Relaxed surfaces of Ta2O5 (P42/mmc)

Miller indices refer to the conventional cell with roughly a = 3.9 Å, c = 26.0 Å. A slab's termination, or an adsorbate's site, needn't be the most stable one. Unless it was free, the lattice is the bulk crystal's, which may come from another functional.

A (001) slab (80 O and 32 Ta atoms), relaxed in r2SCAN with the first 40 atoms held:
112
Lattice="7.7038 0 0 0 7.7038 0 0 0 39.2495" pbc="T T F"
O 3.85 1.927 6.347
O 7.702 1.927 6.347
O 3.851 5.779 6.347
O 7.702 5.779 6.347
O 1.926 0.001 6.396
O 5.778 0.002 6.396
O 1.924 3.854 6.396
O 5.775 3.853 6.396
Ta 0.006 0.001 6.737
Ta 3.847 3.851 6.737
Ta 7.699 3.853 6.737
Ta 3.858 7.702 6.737
O 0.004 0.001 8.614
O 3.856 0 8.614
O 3.849 3.851 8.614
O 7.701 3.852 8.614
Ta 0 0 10.512
Ta 3.852 0 10.512
O 0 1.926 10.535
O 3.852 1.926 10.535
Ta 0 3.852 10.512
Ta 3.852 3.852 10.512
O 0 5.778 10.535
O 3.852 5.778 10.535
O 1.926 0 11.029
O 5.778 0 11.029
O 1.926 3.852 11.029
O 5.778 3.852 11.029
O 0 0 12.712
O 3.852 0 12.712
O 0 3.852 12.712
O 3.852 3.852 12.712
Ta 1.926 0 13.221
Ta 5.778 0 13.221
O 1.926 1.926 13.171
O 5.778 1.926 13.171
Ta 1.926 3.852 13.221
Ta 5.778 3.852 13.221
O 1.926 5.778 13.171
O 5.778 5.778 13.171
O 1.926 0 15.121
O 5.778 0 15.121
O 1.926 3.852 15.121
O 5.778 3.852 15.121
Ta 1.926 0 17.022
Ta 5.778 0 17.022
Ta 1.926 3.852 17.022
Ta 5.778 3.852 17.022
O 1.926 1.926 17.061
O 5.778 1.926 17.061
O 1.926 5.778 17.061
O 5.778 5.778 17.061
O 0 0 17.533
O 3.852 0 17.533
O 0 3.852 17.533
O 3.852 3.852 17.533
O 1.926 0 19.212
O 5.778 0 19.212
O 1.926 3.852 19.212
O 5.778 3.852 19.212
Ta 0 0 19.731
Ta 3.852 0 19.731
O 0 1.926 19.713
O 3.852 1.926 19.713
Ta 0 3.852 19.731
Ta 3.852 3.852 19.731
O 0 5.778 19.713
O 3.852 5.778 19.713
O 0 0 21.63
O 3.852 0 21.63
O 0 3.852 21.63
O 3.852 3.852 21.63
Ta 0 0 23.529
O 1.926 0 23.545
Ta 3.852 0 23.529
O 5.778 0 23.545
Ta 0 3.852 23.529
O 1.926 3.852 23.545
Ta 3.852 3.852 23.529
O 5.778 3.852 23.545
O 0 1.926 24.051
O 3.852 1.926 24.051
O 0 5.778 24.051
O 3.852 5.778 24.051
O 0 0 25.721
O 3.852 0 25.721
O 0 3.852 25.721
O 3.852 3.852 25.72
Ta 0 1.926 26.237
O 1.926 1.926 26.202
Ta 3.852 1.926 26.237
O 5.778 1.926 26.202
Ta 0 5.778 26.237
O 1.926 5.778 26.202
Ta 3.852 5.777 26.237
O 5.778 5.778 26.202
O 0.001 1.925 28.137
O 3.853 1.926 28.137
O -0.001 5.778 28.137
O 3.852 5.777 28.137
Ta 0.002 1.927 30.013
Ta 3.853 1.926 30.013
Ta 3.849 5.778 30.014
Ta 7.701 5.779 30.014
O 1.934 1.918 30.403
O 5.786 1.923 30.404
O 0.014 3.848 30.355
O 3.861 3.848 30.356
O 1.934 5.775 30.404
O 5.786 5.77 30.404
O 0.009 7.7 30.356
O 3.865 7.7 30.355

A (001) slab with H2O added as an adsorbate (2 H, 81 O and 32 Ta atoms), relaxed in r2SCAN with the first 40 atoms held:
115
Lattice="7.7038 0 0 0 7.7038 0 0 0 39.2495" pbc="T T F"
O 1.935 1.921 6.348
O 5.788 1.92 6.347
O 1.934 5.771 6.347
O 5.786 5.773 6.347
O 0.011 3.848 6.395
O 3.865 3.848 6.395
O 0.012 7.7 6.395
O 3.863 7.7 6.394
Ta 0.004 1.927 6.737
Ta 3.856 1.927 6.737
Ta 3.846 5.779 6.737
Ta 7.698 5.779 6.737
O 0.002 1.927 8.614
O 3.854 1.926 8.614
O 3.85 5.778 8.614
O 7.702 5.778 8.614
Ta 0 1.926 10.512
Ta 3.852 1.926 10.512
Ta 0 5.778 10.512
Ta 3.852 5.778 10.512
O 1.926 1.926 10.562
O 5.778 1.926 10.562
O 1.926 5.778 10.562
O 5.778 5.778 10.562
O 0 0 11.021
O 3.852 0 11.021
O 0 3.852 11.021
O 3.852 3.852 11.021
O 0 1.926 12.704
O 3.852 1.926 12.704
O 0 5.778 12.704
O 3.852 5.778 12.704
Ta 0 0 13.221
O 1.926 0 13.198
Ta 3.852 0 13.221
O 5.778 0 13.198
Ta 0 3.852 13.221
O 1.926 3.852 13.198
Ta 3.852 3.852 13.221
O 5.778 3.852 13.198
O 0 0.001 15.121
O 3.852 0.001 15.121
O 0.001 3.853 15.119
O 3.853 3.852 15.12
Ta 0 0.002 17.021
Ta 3.852 0 17.021
O 0.004 1.927 17.036
O 3.851 1.927 17.037
Ta 0.002 3.854 17.017
Ta 3.854 3.852 17.017
O 3.856 5.778 17.036
O 7.702 5.779 17.036
O 5.778 0.004 17.541
O 1.928 3.856 17.536
O 5.78 3.851 17.536
O 1.927 7.702 17.54
O -0.001 0.003 19.219
O 3.851 0.003 19.221
O 0.001 3.855 19.214
O 3.853 3.855 19.214
Ta 1.924 0.005 19.734
Ta 5.777 0.003 19.734
O 1.927 1.93 19.685
O 5.778 1.93 19.692
Ta 1.927 3.856 19.722
Ta 5.779 3.855 19.722
O 1.927 5.781 19.691
O 5.779 5.781 19.688
O 1.917 0.008 21.633
O 5.783 0.001 21.634
O 1.93 3.851 21.624
O 5.784 3.858 21.625
Ta 1.915 0.003 23.538
Ta 5.791 0.004 23.538
Ta 1.934 3.854 23.521
Ta 5.784 3.856 23.521
O 1.939 1.93 23.569
O 5.777 1.931 23.566
O 1.931 5.781 23.563
O 5.785 5.781 23.57
O 0.002 0.01 24.037
O 3.855 -0.001 24.049
O 0.007 3.852 24.035
O 3.859 3.859 24.035
O 1.919 0.005 25.728
O 5.788 0.01 25.733
O 1.933 3.861 25.713
O 5.785 3.856 25.715
Ta 3.851 0.006 26.212
O 0.009 1.937 26.219
O 3.855 1.933 26.191
Ta 0.008 3.865 26.218
Ta 3.859 3.857 26.221
O 0.004 5.788 26.2
O 3.86 5.781 26.201
Ta 0.001 0.012 26.295
O 3.828 0.007 28.114
O 3.86 3.846 28.126
O 0.013 3.88 28.124
O 0.002 -0.001 28.177
Ta 3.865 3.845 29.996
Ta 0.012 3.87 29.993
Ta 3.83 7.699 29.979
Ta 7.669 0.024 30.1
O 5.788 3.848 30.344
O 1.949 7.701 30.346
O 5.765 7.696 30.318
O 0.013 1.942 30.414
O 3.863 1.921 30.406
O 1.938 3.846 30.358
O 3.861 5.771 30.393
O 0.015 5.753 30.453
O 0.126 7.669 32.401
H 0.467 6.773 32.536
H 0.866 0.561 32.575

A (001) slab with H2O added as an adsorbate (2 H, 81 O and 32 Ta atoms), relaxed in r2SCAN with the first 40 atoms held:
115
Lattice="7.7038 0 0 0 7.7038 0 0 0 39.2495" pbc="T T F"
O 1.935 1.921 6.348
O 5.788 1.92 6.347
O 1.934 5.771 6.347
O 5.786 5.773 6.347
O 0.011 3.848 6.395
O 3.865 3.848 6.395
O 0.012 7.7 6.395
O 3.863 7.7 6.394
Ta 0.004 1.927 6.737
Ta 3.856 1.927 6.737
Ta 3.846 5.779 6.737
Ta 7.698 5.779 6.737
O 0.002 1.927 8.614
O 3.854 1.926 8.614
O 3.85 5.778 8.614
O 7.702 5.778 8.614
Ta 0 1.926 10.512
Ta 3.852 1.926 10.512
Ta 0 5.778 10.512
Ta 3.852 5.778 10.512
O 1.926 1.926 10.562
O 5.778 1.926 10.562
O 1.926 5.778 10.562
O 5.778 5.778 10.562
O 0 0 11.021
O 3.852 0 11.021
O 0 3.852 11.021
O 3.852 3.852 11.021
O 0 1.926 12.704
O 3.852 1.926 12.704
O 0 5.778 12.704
O 3.852 5.778 12.704
Ta 0 0 13.221
O 1.926 0 13.198
Ta 3.852 0 13.221
O 5.778 0 13.198
Ta 0 3.852 13.221
O 1.926 3.852 13.198
Ta 3.852 3.852 13.221
O 5.778 3.852 13.198
O 0.007 3.841 15.118
O 3.86 3.842 15.118
O 3.845 7.693 15.122
O 7.695 7.694 15.123
O 3.862 1.91 17.035
O 7.691 1.91 17.038
Ta 0.017 3.808 17.013
Ta 3.869 3.808 17.012
O 0.007 5.76 17.036
O 3.838 5.759 17.038
Ta 3.832 7.66 17.024
Ta 7.683 7.659 17.025
O 1.909 0 17.541
O 1.939 3.83 17.53
O 5.791 3.854 17.532
O 5.762 7.68 17.544
O 3.832 0.006 19.222
O 7.682 0.001 19.231
O 0.017 3.859 19.204
O 3.87 3.854 19.207
Ta 1.893 0.041 19.745
O 1.92 1.938 19.697
O 5.78 1.94 19.67
Ta 1.954 3.894 19.705
Ta 5.807 3.894 19.706
O 1.929 5.786 19.672
O 5.776 5.788 19.712
Ta 5.742 0.045 19.75
O 5.669 0.034 21.644
O 5.869 3.827 21.613
O 2 3.86 21.611
O 1.873 7.686 21.636
O 1.958 1.904 23.533
Ta 1.983 3.768 23.495
Ta 5.847 3.799 23.498
O 5.793 5.77 23.515
O 5.748 1.926 23.59
O 1.889 5.747 23.57
Ta 1.876 7.617 23.556
Ta 5.7 7.648 23.562
O 7.654 0.02 24.046
O 0.047 3.824 24.03
O 3.894 3.913 24.02
O 3.803 7.685 24.104
O 1.862 0.03 25.671
O 1.981 3.803 25.701
O 5.833 3.993 25.699
O 5.729 7.661 25.71
O 4.035 2.01 26.049
Ta 7.605 0.098 26.223
O 7.592 1.963 26.217
Ta 0.079 3.948 26.201
Ta 3.929 4.048 26.152
O 0.077 5.805 26.191
Ta 3.738 0.225 26.328
O 3.752 5.867 26.252
O 2.329 1.309 27.769
H 2.754 2.165 27.938
O 0.192 3.85 28.115
O 3.914 3.753 28.076
O 4.437 7.586 28.134
O 7.596 7.623 28.141
H 2.195 0.897 28.669
Ta 0.182 3.779 29.975
Ta 4.024 3.761 29.953
Ta 0.158 7.608 29.979
O 2.137 7.642 29.996
Ta 4.17 7.587 29.96
O 0.2 1.838 30.345
O 4.052 1.832 30.31
O 2.121 3.747 30.334
O 5.963 3.779 30.28
O 0.224 5.697 30.421
O 4.034 5.686 30.363
O 5.996 7.606 30.553

A (001) slab with H2O added as an adsorbate (2 H, 81 O and 32 Ta atoms), relaxed in r2SCAN with the first 40 atoms held:
115
Lattice="7.7038 0 0 0 7.7038 0 0 0 39.2495" pbc="T T F"
O 1.935 1.921 6.348
O 5.788 1.92 6.347
O 1.934 5.771 6.347
O 5.786 5.773 6.347
O 0.011 3.848 6.395
O 3.865 3.848 6.395
O 0.012 7.7 6.395
O 3.863 7.7 6.394
Ta 0.004 1.927 6.737
Ta 3.856 1.927 6.737
Ta 3.846 5.779 6.737
Ta 7.698 5.779 6.737
O 0.002 1.927 8.614
O 3.854 1.926 8.614
O 3.85 5.778 8.614
O 7.702 5.778 8.614
Ta 0 1.926 10.512
Ta 3.852 1.926 10.512
Ta 0 5.778 10.512
Ta 3.852 5.778 10.512
O 1.926 1.926 10.562
O 5.778 1.926 10.562
O 1.926 5.778 10.562
O 5.778 5.778 10.562
O 0 0 11.021
O 3.852 0 11.021
O 0 3.852 11.021
O 3.852 3.852 11.021
O 0 1.926 12.704
O 3.852 1.926 12.704
O 0 5.778 12.704
O 3.852 5.778 12.704
Ta 0 0 13.221
O 1.926 0 13.198
Ta 3.852 0 13.221
O 5.778 0 13.198
Ta 0 3.852 13.221
O 1.926 3.852 13.198
Ta 3.852 3.852 13.221
O 5.778 3.852 13.198
O 0.001 -0.001 15.124
O 3.853 -0.001 15.124
O -0.001 3.851 15.117
O 3.851 3.852 15.117
O 3.852 1.926 17.036
O 7.702 1.926 17.038
Ta 3.849 3.849 17.011
Ta 7.701 3.848 17.011
O 0 5.775 17.037
O 3.85 5.776 17.037
Ta 0.001 7.7 17.028
Ta 3.853 7.701 17.028
O 1.927 0.001 17.548
O 1.924 3.851 17.528
O 5.776 3.852 17.528
O 5.778 7.703 17.548
O 0.001 0 19.234
O 3.853 0.001 19.232
O 3.849 3.851 19.202
O 7.701 3.852 19.204
O 1.925 1.93 19.694
O 5.779 1.928 19.691
Ta 1.923 3.859 19.701
Ta 5.774 3.852 19.7
O 1.926 5.778 19.688
O 5.778 5.776 19.691
Ta 1.929 0.007 19.758
Ta 5.78 0 19.757
O 1.924 3.857 21.608
O 5.759 3.853 21.607
O 5.779 0.001 21.652
O 1.935 7.7 21.652
Ta 1.927 3.841 23.492
Ta 5.758 3.854 23.491
Ta 5.809 0.003 23.569
O 1.955 1.928 23.566
O 5.744 1.93 23.57
O 1.919 5.773 23.575
O 5.778 5.777 23.571
Ta 1.901 7.693 23.57
O 0.001 0.025 24.008
O 7.696 3.828 24.005
O 3.844 3.869 24.023
O 3.854 7.694 24.097
O 1.926 3.848 25.689
O 5.763 3.853 25.681
O 1.91 0.01 25.766
O 5.801 0.005 25.775
Ta 7.691 3.85 26.138
Ta 3.856 0.024 26.216
O 3.857 1.94 26.222
Ta 3.842 3.874 26.191
O 0.007 5.777 26.165
O 3.85 5.78 26.229
O 0 1.935 26.273
Ta 0.008 7.691 26.44
O 3.826 0.007 28.138
O 3.836 3.855 28.118
O 7.637 3.945 28.065
O 0.019 7.628 28.267
Ta 7.628 3.821 29.89
Ta 3.804 0.014 29.986
Ta 3.801 3.851 29.966
O 7.553 1.982 30.206
O 1.954 0.118 30.342
O 1.914 3.706 30.267
O 5.808 4.063 30.3
O 5.762 7.492 30.34
Ta 7.616 0.098 30.376
O 4.02 1.935 30.383
O 3.692 5.759 30.396
O 0.381 5.715 30.513
H 1.347 5.719 30.637
O 7.691 0.151 32.284
H 0.789 0.309 32.783

A (001) slab with NH3 added as an adsorbate (3 H, 1 N, 80 O and 32 Ta atoms), relaxed in r2SCAN with the first 40 atoms held:
116
Lattice="7.7038 0 0 0 7.7038 0 0 0 39.2495" pbc="T T F"
O 3.85 1.927 6.347
O 7.702 1.927 6.347
O 3.851 5.779 6.347
O 7.702 5.779 6.347
O 1.926 0.001 6.396
O 5.778 0.002 6.396
O 1.924 3.854 6.396
O 5.775 3.853 6.396
Ta 0.006 0.001 6.737
Ta 3.847 3.851 6.737
Ta 7.699 3.853 6.737
Ta 3.858 7.702 6.737
O 0.004 0.001 8.614
O 3.856 0 8.614
O 3.849 3.851 8.614
O 7.701 3.852 8.614
Ta 0 0 10.512
Ta 3.852 0 10.512
O 0 1.926 10.535
O 3.852 1.926 10.535
Ta 0 3.852 10.512
Ta 3.852 3.852 10.512
O 0 5.778 10.535
O 3.852 5.778 10.535
O 1.926 0 11.029
O 5.778 0 11.029
O 1.926 3.852 11.029
O 5.778 3.852 11.029
O 0 0 12.712
O 3.852 0 12.712
O 0 3.852 12.712
O 3.852 3.852 12.712
Ta 1.926 0 13.221
Ta 5.778 0 13.221
O 1.926 1.926 13.171
O 5.778 1.926 13.171
Ta 1.926 3.852 13.221
Ta 5.778 3.852 13.221
O 1.926 5.778 13.171
O 5.778 5.778 13.171
O 1.926 0.001 15.121
O 1.926 3.851 15.121
O 5.782 3.852 15.121
O 5.781 7.703 15.121
Ta 1.927 3.85 17.022
Ta 5.785 3.851 17.022
Ta 1.927 7.702 17.022
Ta 5.784 7.703 17.022
O 1.924 1.925 17.062
O 5.785 1.925 17.059
O 1.937 5.777 17.059
O 5.772 5.777 17.061
O 3.856 0.006 17.534
O 3.856 3.845 17.534
O 0.004 3.858 17.531
O 0.004 7.696 17.531
O 5.785 0.001 19.212
O 5.785 3.85 19.212
O 1.929 3.853 19.212
O 1.929 7.701 19.212
Ta 0.009 0 19.741
O 0.002 1.925 19.708
O 3.85 1.925 19.717
Ta 0.009 3.851 19.741
Ta 3.861 3.85 19.722
O 3.854 5.777 19.705
O 7.702 5.777 19.723
Ta 3.861 7.702 19.722
O 0.016 0.007 21.637
O 0.017 3.843 21.637
O 3.867 3.857 21.623
O 3.868 7.697 21.623
Ta 0.016 0.012 23.542
O 5.792 0.005 23.545
Ta 0.014 3.836 23.543
O 5.792 3.843 23.544
O 1.941 3.869 23.547
Ta 3.865 3.853 23.516
O 1.942 7.683 23.546
Ta 3.867 7.701 23.516
O 0.03 1.924 24.047
O 3.853 1.925 24.037
O 3.881 5.777 24.047
O 0.003 5.776 24.068
O 0.018 0.006 25.735
O 0.015 3.841 25.736
O 3.87 3.852 25.709
O 3.867 7.701 25.708
O 1.944 1.927 26.223
Ta 3.869 1.924 26.209
O 5.794 1.924 26.187
Ta 0.018 5.775 26.219
O 1.945 5.775 26.199
Ta 3.871 5.777 26.219
O 5.793 5.778 26.22
Ta 0.014 1.923 26.312
O 3.89 1.922 28.115
O 0.026 5.776 28.128
O 3.859 5.779 28.13
O 0.001 1.919 28.185
Ta 3.877 1.927 29.98
Ta 0.016 5.776 29.991
Ta 3.866 5.778 29.996
Ta 0.021 1.924 30.133
O 1.975 1.939 30.403
O 5.777 1.901 30.428
O 3.899 3.849 30.352
O 0.005 3.867 30.371
O 1.949 5.746 30.413
O 5.798 5.797 30.411
O 0.045 7.679 30.378
O 3.85 7.698 30.358
N 0.074 1.919 32.439
H 0.566 1.094 32.756
H 6.835 1.913 32.807
H 0.56 2.745 32.766

A (001) slab with NH3 added as an adsorbate (3 H, 1 N, 80 O and 32 Ta atoms), relaxed in r2SCAN with the first 40 atoms held:
116
Lattice="7.7038 0 0 0 7.7038 0 0 0 39.2495" pbc="T T F"
O 1.935 1.921 6.348
O 5.788 1.92 6.347
O 1.934 5.771 6.347
O 5.786 5.773 6.347
O 0.011 3.848 6.395
O 3.865 3.848 6.395
O 0.012 7.7 6.395
O 3.863 7.7 6.394
Ta 0.004 1.927 6.737
Ta 3.856 1.927 6.737
Ta 3.846 5.779 6.737
Ta 7.698 5.779 6.737
O 0.002 1.927 8.614
O 3.854 1.926 8.614
O 3.85 5.778 8.614
O 7.702 5.778 8.614
Ta 0 1.926 10.512
Ta 3.852 1.926 10.512
Ta 0 5.778 10.512
Ta 3.852 5.778 10.512
O 1.926 1.926 10.562
O 5.778 1.926 10.562
O 1.926 5.778 10.562
O 5.778 5.778 10.562
O 0 0 11.021
O 3.852 0 11.021
O 0 3.852 11.021
O 3.852 3.852 11.021
O 0 1.926 12.704
O 3.852 1.926 12.704
O 0 5.778 12.704
O 3.852 5.778 12.704
Ta 0 0 13.221
O 1.926 0 13.198
Ta 3.852 0 13.221
O 5.778 0 13.198
Ta 0 3.852 13.221
O 1.926 3.852 13.198
Ta 3.852 3.852 13.221
O 5.778 3.852 13.198
O 0 0.004 15.122
O 3.849 0.004 15.122
O 0 3.855 15.119
O 3.851 3.855 15.119
Ta 3.847 0.028 17.023
Ta 7.701 0.027 17.023
O 0.004 1.934 17.038
O 3.845 1.934 17.037
Ta 3.85 3.88 17.015
Ta 7.702 3.879 17.015
O 3.853 5.784 17.036
O 7.7 5.784 17.036
O 5.775 0.003 17.538
O 5.776 3.848 17.532
O 1.924 3.856 17.536
O 1.923 7.7 17.545
O 3.849 3.845 19.211
O 7.702 3.846 19.212
O 3.846 7.697 19.223
O 7.701 7.697 19.223
O 1.921 1.913 19.69
O 5.773 1.912 19.686
Ta 1.926 3.813 19.717
Ta 5.777 3.812 19.714
O 1.922 5.763 19.7
O 5.772 5.761 19.681
Ta 1.922 7.665 19.744
Ta 5.774 7.663 19.737
O 1.929 3.84 21.622
O 5.774 3.846 21.617
O 1.917 7.701 21.643
O 5.771 7.693 21.629
Ta 1.952 0.032 23.549
Ta 5.735 0.031 23.54
Ta 1.924 3.883 23.514
Ta 5.777 3.883 23.509
O 1.917 1.928 23.582
O 5.787 1.928 23.559
O 1.899 5.776 23.573
O 5.803 5.775 23.561
O 7.702 3.831 24.039
O 3.853 3.851 24.028
O 3.844 7.687 23.98
O 7.7 7.699 24.068
O 1.924 3.831 25.704
O 5.779 3.831 25.708
O 5.75 7.684 25.706
O 1.944 7.683 25.783
O 0.018 1.894 26.23
O 3.851 1.908 26.208
Ta 3.847 3.818 26.201
Ta 7.702 3.768 26.194
O 0.019 5.737 26.208
O 3.852 5.746 26.233
Ta 7.696 7.618 26.155
Ta 3.875 7.673 26.423
O 3.823 3.813 28.132
O 7.691 3.845 28.123
O 7.38 7.67 28.059
O 3.987 7.695 28.24
O 1.83 7.641 29.869
Ta 7.676 7.661 29.864
Ta 3.822 3.804 29.981
Ta 7.686 3.829 29.967
O 0.035 1.929 30.333
O 5.74 3.768 30.34
O 7.505 5.833 30.346
O 3.698 1.972 30.443
O 1.866 3.995 30.353
O 3.925 5.767 30.442
Ta 3.683 7.629 30.352
O 5.768 0.332 30.56
H 5.771 1.284 30.746
N 3.398 7.694 32.315
H 3.213 0.833 32.839
H 3.437 6.891 32.924

A (001) slab with NH3 added as an adsorbate (3 H, 1 N, 80 O and 32 Ta atoms), relaxed in r2SCAN with the first 40 atoms held:
116
Lattice="7.7038 0 0 0 7.7038 0 0 0 39.2495" pbc="T T F"
O 1.935 1.921 6.348
O 5.788 1.92 6.347
O 1.934 5.771 6.347
O 5.786 5.773 6.347
O 0.011 3.848 6.395
O 3.865 3.848 6.395
O 0.012 7.7 6.395
O 3.863 7.7 6.394
Ta 0.004 1.927 6.737
Ta 3.856 1.927 6.737
Ta 3.846 5.779 6.737
Ta 7.698 5.779 6.737
O 0.002 1.927 8.614
O 3.854 1.926 8.614
O 3.85 5.778 8.614
O 7.702 5.778 8.614
Ta 0 1.926 10.512
Ta 3.852 1.926 10.512
Ta 0 5.778 10.512
Ta 3.852 5.778 10.512
O 1.926 1.926 10.562
O 5.778 1.926 10.562
O 1.926 5.778 10.562
O 5.778 5.778 10.562
O 0 0 11.021
O 3.852 0 11.021
O 0 3.852 11.021
O 3.852 3.852 11.021
O 0 1.926 12.704
O 3.852 1.926 12.704
O 0 5.778 12.704
O 3.852 5.778 12.704
Ta 0 0 13.221
O 1.926 0 13.198
Ta 3.852 0 13.221
O 5.778 0 13.198
Ta 0 3.852 13.221
O 1.926 3.852 13.198
Ta 3.852 3.852 13.221
O 5.778 3.852 13.198
O 3.853 0.001 15.121
O 0.001 3.853 15.119
O 3.853 3.85 15.119
O 0.001 7.702 15.122
O 0.006 1.926 17.035
O 3.858 1.925 17.039
Ta 3.856 3.849 17.017
Ta 0.004 3.85 17.016
O 0.007 5.777 17.039
O 3.858 5.776 17.035
Ta 0.004 7.702 17.022
Ta 3.856 7.701 17.022
O 1.931 0 17.542
O 1.931 3.851 17.535
O 5.783 3.851 17.535
O 5.783 7.703 17.542
O 0.005 0.005 19.223
O 3.857 0.005 19.222
O 0.005 3.857 19.213
O 3.857 3.857 19.213
Ta 1.931 0.01 19.739
Ta 5.782 0.006 19.738
O 1.93 1.932 19.69
O 5.782 1.932 19.69
Ta 1.931 3.862 19.719
Ta 5.783 3.858 19.719
O 1.93 5.783 19.691
O 5.782 5.783 19.69
O 1.934 0.006 21.638
O 5.779 0.005 21.637
O 1.929 3.856 21.622
O 5.783 3.857 21.622
Ta 1.944 0.006 23.544
Ta 5.769 0.005 23.543
Ta 1.929 3.857 23.517
Ta 5.785 3.857 23.517
O 1.925 1.932 23.57
O 5.791 1.932 23.568
O 1.926 5.782 23.568
O 5.788 5.782 23.568
O 3.856 0.007 24.034
O 0.005 3.858 24.035
O 3.857 3.856 24.029
O 0.004 0.004 24.06
O 1.939 0.003 25.74
O 5.773 0.004 25.736
O 1.93 3.856 25.71
O 5.786 3.855 25.711
Ta 0.003 0.005 26.218
O 0.007 1.931 26.205
O 3.857 1.931 26.205
Ta 0.007 3.856 26.218
Ta 3.858 3.858 26.207
O 0.005 5.78 26.21
O 3.858 5.781 26.201
Ta 3.856 0.005 26.312
O 7.69 0.006 28.127
O 0.007 3.851 28.127
O 3.854 3.859 28.114
O 3.857 0.001 28.184
Ta 7.694 0.002 29.99
Ta 0.006 3.854 29.994
Ta 3.858 3.859 29.978
Ta 3.843 0.006 30.132
O 5.781 3.852 30.35
O 1.903 0.001 30.367
O 5.796 0.001 30.383
O 0.001 1.929 30.415
O 3.85 1.954 30.411
O 1.927 3.853 30.356
O 0.001 5.777 30.407
O 3.853 5.755 30.419
N 3.811 0.031 32.439
H 4.731 0.266 32.791
H 3.144 0.725 32.751
H 3.54 6.823 32.786
